Computed properties of Y2Al3 (Cmcm)

Y2Al3 was derived from Y2Ga3 (Cmcm; itself a constructed crystal) by replacing Ga by Al.

The geometry is from r2SCAN (our DFT code, 500 eV cutoff) under symmetry constraints. Values from the hybrid HSE06 (our DFT code) and PBEsol (our DFT code) follow a separate relaxation.

Computing times, on virtual CPUs of a shared AMD EPYC server
Method | k-points | One run
r2SCAN (our DFT code) | 8×8×8 | 88 s on 1 CPU
PBEsol (our DFT code) | 8×8×8 | 57 s on 1 CPU
rMS-RPBEl (VASP) | 8×8×8 | not given
HSE06 (our DFT code) | 8×8×8 | 45 s on 12 CPUs
HISS (our DFT code) | 8×8×8 | 51 s on 12 CPUs
One run is the wall time to compute the 10-atom cell from scratch, at fixed geometry with those k-points, plus any analysis of its bands, orbitals and charges, which differs between methods.

The cell's proportions changed by 29% as it relaxed. HSE06 tends to make a metal's bands too wide and its moments too large, so a GGA is often nearer to measurement. The density of states is a broadened average over interpolated bands, and can be 20% or more from the value at the Fermi level itself.

Property | Method and value
Formation energy (eV/atom) | r2SCAN gives −0.518, HSE06 gives −0.539, PBEsol gives −0.479
Volume per atom (Å³) | r2SCAN gives 22.33, HSE06 gives 22.30, PBEsol gives 21.67
Bulk modulus (GPa) | r2SCAN gives 71, PBEsol gives 72
Density of states at E_F (states/eV per atom) | r2SCAN gives 0.72, HSE06 gives 0.65, PBEsol gives 0.75
Shear modulus (GPa) | r2SCAN gives 53, PBEsol gives 52
Debye temperature from elasticity (K) | r2SCAN gives 434, PBEsol gives 429

It has no band gap in r2SCAN, and the states at the Fermi level are mainly Y d. It has none in HSE06 or HISS either.

At 0 K, PBEsol finds no imaginary vibration at the zone centre, though the machine-learned potential PET-OMat-S finds it unstable, with imaginary vibration in a supercell of 40 atoms (down to 54i cm⁻¹).

The crystal is orthorhombic (Cmcm). Its primitive cell in fractional coordinates:
a, b, c = 4.514, 3.597, 13.867 Å; α, β, γ = 82.55°, 90°, 90°
Al 0.75 0.6187 0.7626
Al 0.25 0.3813 0.2374
Al 0.75 0.5238 0.9524
Al 0.25 0.4762 0.0476
Al 0.75 0.3294 0.3412
Al 0.25 0.6706 0.6588
Y 0.75 0.9283 0.1434
Y 0.25 0.0717 0.8566
Y 0.75 0.2107 0.5786
Y 0.25 0.7893 0.4214